Relaxed structures: Li2CoGeS4

One point defect at a time was put into Li2CoGeS4: Li-on-Ge antisite; S interstitial. The perfect cell has 32 atoms. Its lattice was held, and the atoms relaxed.

Li2CoGeS4 (Pc), spin-polarized, relaxed in r2SCAN:
{"group": "Pc", "cell": {"a": 6.215, "b": 6.517, "c": 9.991, "beta": 128.37}, "sites": [["Co", "2a", 0.7414, 0.3227, 0.2488], ["Ge", "2a", 0.4931, 0.1767, 0.5032], ["Li", "2a", 0.2508, 0.3312, 0.7569], ["Li", "2a", 0.999, 0.1587, 0.0011], ["S", "2a", 0.1263, 0.1913, 0.4948], ["S", "2a", 0.391, 0.3197, 0.2683], ["S", "2a", 0.6168, 0.1478, 0.013], ["S", "2a", 0.8385, 0.3427, 0.7353]]}

Li2CoGeS4 (Pc), spin-polarized, relaxed in PBEsol:
{"group": "Pc", "cell": {"a": 6.145, "b": 6.458, "c": 9.893, "beta": 128.3}, "sites": [["Co", "2a", 0.7401, 0.3229, 0.248], ["Ge", "2a", 0.4922, 0.1774, 0.5033], ["Li", "2a", 0.2529, 0.3328, 0.7583], ["Li", "2a", 0.9996, 0.1596, 0.9998], ["S", "2a", 0.116, 0.1944, 0.4914], ["S", "2a", 0.3949, 0.3197, 0.2658], ["S", "2a", 0.6217, 0.1519, 0.0173], ["S", "2a", 0.8395, 0.3499, 0.7375]]}

Li2CoGeS4 (Pc), spin-polarized, relaxed in r2SCAN+rVV10:
{"group": "Pc", "cell": {"a": 6.186, "b": 6.488, "c": 9.936, "beta": 128.4}, "sites": [["Co", "2a", 0.7411, 0.3232, 0.2487], ["Ge", "2a", 0.4929, 0.1761, 0.5031], ["Li", "2a", 0.2509, 0.3308, 0.7572], ["Li", "2a", 0.9992, 0.1593, 0.0009], ["S", "2a", 0.1256, 0.1905, 0.4955], ["S", "2a", 0.3892, 0.3207, 0.2672], ["S", "2a", 0.6176, 0.149, 0.0123], ["S", "2a", 0.8405, 0.3421, 0.7363]]}

A neutral Li-on-Ge antisite in Li2CoGeS4 (Pc), 32-atom cell, spin-polarized, relaxed in r2SCAN:
32
Lattice="6.2149 6.5173 0.0005 -6.2149 6.5173 -0.0005 -6.2025 0 7.8329" pbc="T T T"
Li -0.017 1.016 0.009
Ge -3.058 5.363 0.002
S -0.819 5.353 0.023
S -0.831 11.778 0.083
S -3.909 4.439 1.823
S 2.282 4.464 1.807
Li -3.062 2.173 1.871
S -0.652 2.385 1.874
Co -0.012 4.4 1.921
Li -3.085 8.681 1.951
Co -0.012 10.907 2.024
S -0.623 8.706 2.06
S -6.807 5.482 3.79
S -0.599 5.526 3.795
Li -3.114 5.495 3.918
Ge 0.067 7.669 3.895
Li -6.173 7.751 3.86
Li -2.974 11.943 3.903
S -3.908 1.22 3.995
S -3.792 7.765 4.021
Li -6.188 4.369 5.769
Co -2.999 8.608 5.816
S -0.705 8.566 5.765
Co -3.009 2.055 5.91
S -7.109 8.651 5.883
Li -6.157 10.85 5.858
S -3.73 4.243 5.989
S -3.7 10.776 6.004
S -9.998 7.475 7.741
S -3.734 7.476 7.674
Ge -3.044 5.358 7.795
Li -6.167 7.612 7.829

A neutral Li-on-Ge antisite in Li2CoGeS4 (Pc), 32-atom cell, spin-polarized, relaxed in PBEsol:
32
Lattice="6.1453 6.4585 0.0007 -6.1453 6.4585 -0.0007 -6.1326 0 7.7626" pbc="T T T"
S -0.785 5.303 0.027
Li -0.033 0.999 0.064
S -0.769 11.622 0.099
S -3.902 4.397 1.814
S 2.22 4.437 1.809
Li -3.003 2.157 1.872
S -0.63 2.37 1.901
Co -0.016 4.39 1.89
Li -3.075 8.623 1.913
S -0.629 8.667 2.036
Co 0.014 10.781 1.991
S -6.742 5.412 3.697
S -0.624 5.455 3.737
Li -3.098 5.454 3.883
Ge 0.071 7.591 3.868
Li -6.077 7.684 3.851
Li -2.969 11.828 3.866
S -3.832 1.217 3.971
S -3.714 7.741 4.005
Li -6.131 4.341 5.714
S -7.048 8.527 5.839
Co -2.92 8.534 5.796
S -0.696 8.493 5.755
Li -6.103 10.702 5.76
Co -3.017 2.061 5.86
S -3.696 4.187 5.907
S -3.663 10.641 5.915
S -9.905 7.44 7.649
S -3.656 7.44 7.591
Ge -9.165 5.325 7.739
Ge -2.998 5.295 7.725
Li -6.081 7.556 7.757

A neutral Li-on-Ge antisite in Li2CoGeS4 (Pc), 32-atom cell, spin-polarized, relaxed in r2SCAN+rVV10:
32
Lattice="6.186 6.4877 0.0012 -6.186 6.4877 -0.0012 -6.1727 0 7.7864" pbc="T T T"
Li -0.018 1.007 0.01
Ge -3.04 5.342 0.006
S -0.804 5.334 0.019
S -0.819 11.724 0.073
S -3.885 4.407 1.82
S 2.275 4.44 1.806
Li -3.045 2.154 1.862
S -0.652 2.364 1.859
Co -0.011 4.377 1.913
Li -3.073 8.643 1.936
S -0.631 8.667 2.043
Co -0.009 10.858 2.012
S -6.779 5.467 3.77
S -0.609 5.494 3.781
Li -6.143 7.723 3.837
Li -3.104 5.461 3.896
Ge 0.064 7.633 3.873
Li -2.959 11.887 3.88
S -3.884 1.207 3.964
S -3.771 7.724 3.993
Li -6.159 4.355 5.733
S -0.696 8.535 5.742
S -7.068 8.615 5.85
Co -2.984 8.574 5.783
Li -6.123 10.8 5.816
Co -2.995 2.045 5.873
S -3.72 4.223 5.945
S -3.685 10.733 5.961
S -3.722 7.449 7.634
Ge -3.028 5.335 7.748
S -9.957 7.447 7.702
Li -6.136 7.583 7.784

A neutral S interstitial in Li2CoGeS4 (Pc), 32-atom cell, spin-polarized, relaxed in r2SCAN:
33
Lattice="6.2149 6.5173 0.0005 -6.2149 6.5173 -0.0005 -6.2025 0 7.8329" pbc="T T T"
S -0.864 11.677 0.026
S -0.82 5.446 0.143
Li 0.201 0.692 0.435
Li -3.079 2.146 1.777
S -3.867 4.448 1.81
S 2.333 4.41 1.814
Li -3.093 8.635 1.913
S -0.612 8.722 1.853
Co 0.04 4.398 1.966
Co 0.051 10.909 1.963
S -0.649 2.228 2.107
Ge 0.161 7.554 3.578
S -0.657 5.528 3.835
S -6.837 5.589 3.806
S -3.874 1.198 3.861
Li -3.151 5.509 3.908
Ge -6.15 7.701 3.936
Li -3.063 11.93 3.939
S -3.934 7.797 4.047
S -0.922 9.055 4.907
S -7.045 8.672 5.706
Co -3.117 2.082 5.837
Li -6.055 10.878 5.836
Li -6.165 4.594 5.932
Co -2.825 8.445 5.895
S -3.794 4.251 5.964
S -3.668 10.724 5.998
S -7.108 2.218 6.905
S -3.816 7.431 7.633
S -9.959 7.465 7.699
Li -6.189 7.622 7.656
Ge -9.242 5.347 7.772
Ge -3.081 5.336 7.787

A neutral S interstitial in Li2CoGeS4 (Pc), 32-atom cell, spin-polarized, relaxed in PBEsol:
33
Lattice="6.1453 6.4585 0.0007 -6.1453 6.4585 -0.0007 -6.1326 0 7.7626" pbc="T T T"
S -0.826 11.533 0.045
S -0.768 5.384 0.185
Li 0.209 0.649 0.493
Li -3.052 2.137 1.744
S -3.869 4.406 1.805
S 2.266 4.381 1.81
S -0.611 8.696 1.847
Li -3.071 8.571 1.868
Co 0.046 10.809 1.948
Co 0.041 4.368 1.975
S -0.635 2.261 2.068
Ge 0.18 7.472 3.547
S -6.751 5.51 3.736
S -3.773 1.199 3.842
S -0.659 5.438 3.793
Li -3.127 5.449 3.881
Ge -6.082 7.639 3.9
Li -3.023 11.814 3.898
S -3.85 7.744 4.015
S -0.916 8.982 4.884
S -7.011 8.609 5.665
Co -3.085 2.06 5.772
Co -2.793 8.399 5.827
Li -5.976 10.769 5.777
S -3.751 4.167 5.887
Li -6.093 4.566 5.878
S -3.604 10.568 5.917
S -7.055 2.187 6.893
S -3.782 7.403 7.521
S -9.856 7.412 7.575
Li -6.146 7.576 7.599
Ge -9.129 5.286 7.7
Ge -3.048 5.291 7.704

A neutral S interstitial in Li2CoGeS4 (Pc), 32-atom cell, spin-polarized, relaxed in r2SCAN+rVV10:
33
Lattice="6.186 6.4877 0.0012 -6.186 6.4877 -0.0012 -6.1727 0 7.7864" pbc="T T T"
S -0.848 11.636 0.029
S -0.792 5.432 0.148
Li 0.183 0.729 0.337
Li -3.04 2.156 1.834
S 2.348 4.32 1.835
S -3.833 4.427 1.833
S -0.559 8.677 1.775
Li -2.996 8.572 1.9
S -0.655 2.205 2.045
Co 0.06 4.358 1.953
Co 0.062 10.859 1.959
Ge 0.177 7.53 3.532
S -6.802 5.538 3.812
S -0.642 5.501 3.795
S -3.832 1.172 3.861
Li -3.102 5.471 3.905
Ge -6.139 7.645 3.862
Li -3.032 11.869 3.894
S -3.928 7.73 3.959
S -0.971 9.001 4.763
S -6.986 8.648 5.639
Co -3.087 2.08 5.815
Li -6.068 10.863 5.787
S -3.772 4.245 5.935
Li -6.152 4.442 5.936
Co -3.073 8.521 5.94
S -3.689 10.757 5.979
S -7.048 2.268 6.797
Li -6.155 7.576 7.565
S -9.899 7.457 7.683
Ge -3.059 5.28 7.778
Ge -9.176 5.357 7.779
S -3.816 7.36 7.76
